Relaxed structures: TiCo6Al6

Biaxial strain was applied to TiCo6Al6 in the (001) plane. Positive strain is tensile. Indices refer to the conventional cell of the ordered crystal (Immm). The atoms and the rest of the lattice relaxed, so that the only stress is the imposed one.

TiCo6Al6 (Immm), spin-polarized, relaxed in PBEsol (VASP):
{"group": "Immm", "cell": {"a": 4.863, "b": 7.987, "c": 8.342}, "sites": [["Al", "4g", 0, 0.3302, 0], ["Al", "4i", 0, 0, 0.34], ["Al", "4j", 0, 0.5, 0.3211], ["Co", "4h", 0, 0.2619, 0.5], ["Co", "8k", 0.25, 0.25, 0.25], ["Ti", "2a", 0, 0, 0]]}

TiCo6Al6 (Immm), -2% biaxial strain in the (001) plane, spin-polarized, relaxed in PBEsol (VASP):
{"group": "Immm", "cell": {"a": 4.766, "b": 7.827, "c": 8.479}, "sites": [["Al", "4g", 0, 0.3309, 0], ["Al", "4i", 0, 0, 0.3426], ["Al", "4j", 0, 0.5, 0.3229], ["Co", "4h", 0, 0.2634, 0.5], ["Co", "8k", 0.25, 0.25, 0.25], ["Ti", "2a", 0, 0, 0]]}

TiCo6Al6 (Immm), -1% biaxial strain in the (001) plane, spin-polarized, relaxed in PBEsol (VASP):
{"group": "Immm", "cell": {"a": 4.814, "b": 7.907, "c": 8.411}, "sites": [["Al", "4g", 0, 0.3306, 0], ["Al", "4i", 0, 0, 0.3413], ["Al", "4j", 0, 0.5, 0.3221], ["Co", "4h", 0, 0.2626, 0.5], ["Co", "8k", 0.25, 0.25, 0.25], ["Ti", "2a", 0, 0, 0]]}

TiCo6Al6 (Immm), +1% biaxial strain in the (001) plane, spin-polarized, relaxed in PBEsol (VASP):
{"group": "Immm", "cell": {"a": 4.912, "b": 8.066, "c": 8.277}, "sites": [["Al", "4g", 0, 0.3298, 0], ["Al", "4i", 0, 0, 0.3388], ["Al", "4j", 0, 0.5, 0.3201], ["Co", "4h", 0, 0.2611, 0.5], ["Co", "8k", 0.25, 0.25, 0.25], ["Ti", "2a", 0, 0, 0]]}

TiCo6Al6 (Immm), +2% biaxial strain in the (001) plane, spin-polarized, relaxed in PBEsol (VASP):
{"group": "Immm", "cell": {"a": 4.96, "b": 8.146, "c": 8.219}, "sites": [["Al", "4g", 0, 0.3294, 0], ["Al", "4i", 0, 0, 0.3378], ["Al", "4j", 0, 0.5, 0.3192], ["Co", "4h", 0, 0.2603, 0.5], ["Co", "8k", 0.25, 0.25, 0.25], ["Ti", "2a", 0, 0, 0]]}

TiCo6Al6 (Immm), +2% biaxial strain in the (001) plane, other dimensions held, spin-polarized, relaxed in PBEsol (VASP):
{"group": "Immm", "cell": {"a": 4.96, "b": 8.146, "c": 8.342}, "sites": [["Al", "4g", 0, 0.3286, 0], ["Al", "4i", 0, 0, 0.3384], ["Al", "4j", 0, 0.5, 0.3204], ["Co", "4h", 0, 0.2604, 0.5], ["Co", "8k", 0.25, 0.25, 0.25], ["Ti", "2a", 0, 0, 0]]}
